Relaxed structures from a DFT study of the etch step (*Si)2SiCl2 → the surface without it + SiCl2(g) (SiCl2 leaving; once the site has reacted with 1 HCl) on Si(111), with one H on each top Si atom

They can include metastable forms and reference structures, such as a clean host or a free molecule. Learned potentials proposed many of the starting structures, and made any amorphous part.

A slab (H18Si53), relaxed in r2SCAN+rVV10 with the first 27 atoms held:
71
Lattice="11.531 0 0 -5.7655 9.9861 0 0 0 25" pbc="T T F"
H 1.922 1.11 6
H 5.765 1.11 6
H 9.609 1.11 6
H 0 4.438 6
H 3.844 4.438 6
H 7.687 4.438 6
H -1.922 7.767 6
H 1.922 7.767 6
H 5.766 7.767 6
Si 1.922 1.11 7.496
Si 5.765 1.11 7.496
Si 9.609 1.11 7.496
Si 0 4.438 7.496
Si 3.844 4.438 7.496
Si 7.687 4.438 7.496
Si -1.922 7.767 7.496
Si 1.922 7.767 7.496
Si 5.766 7.767 7.496
Si 0 0 8.28
Si 3.844 0 8.28
Si 7.687 0 8.28
Si -1.922 3.329 8.28
Si 1.922 3.329 8.28
Si 5.766 3.329 8.28
Si -3.844 6.657 8.28
Si 0 6.657 8.28
Si 3.844 6.657 8.28
Si 3.856 0.01 10.639
Si 7.692 0.002 10.633
Si 1.894 3.314 10.603
Si 5.753 3.337 10.634
Si 9.598 3.329 10.627
Si 3.845 6.642 10.634
Si -3.836 6.662 10.631
Si 0.015 6.661 10.637
Si 5.761 9.976 10.627
Si -0.024 2.205 11.416
Si 3.813 2.249 11.421
Si 7.674 2.225 11.418
Si 1.933 5.507 11.421
Si -1.906 5.552 11.408
Si 5.777 5.553 11.435
Si -3.831 8.887 11.409
Si 0.011 8.882 11.441
Si 3.844 8.86 11.416
Si 3.665 2.449 13.75
Si 2.036 5.274 13.748
Si -0.091 2.166 13.768
Si 7.649 2.248 13.769
Si -1.844 5.574 13.751
Si 5.916 5.626 13.787
Si 3.85 8.822 13.767
Si -3.781 8.925 13.753
Si 0.052 8.903 13.797
H 4.753 4.94 14.403
Si 9.52 1.053 14.534
Si 1.884 1.159 14.52
Si 5.651 1.262 14.513
Si 0.027 4.382 14.516
Si 7.796 4.461 14.536
Si 2 7.585 14.511
Si -1.872 7.793 14.529
Si 5.838 7.838 14.538
H 1.893 1.133 16.015
H 9.541 1.067 16.029
H 5.678 1.241 16.008
H 0.011 4.404 16.011
H 7.795 4.46 16.031
H 1.998 7.621 16.006
H -1.904 7.774 16.024
H 5.835 7.84 16.033
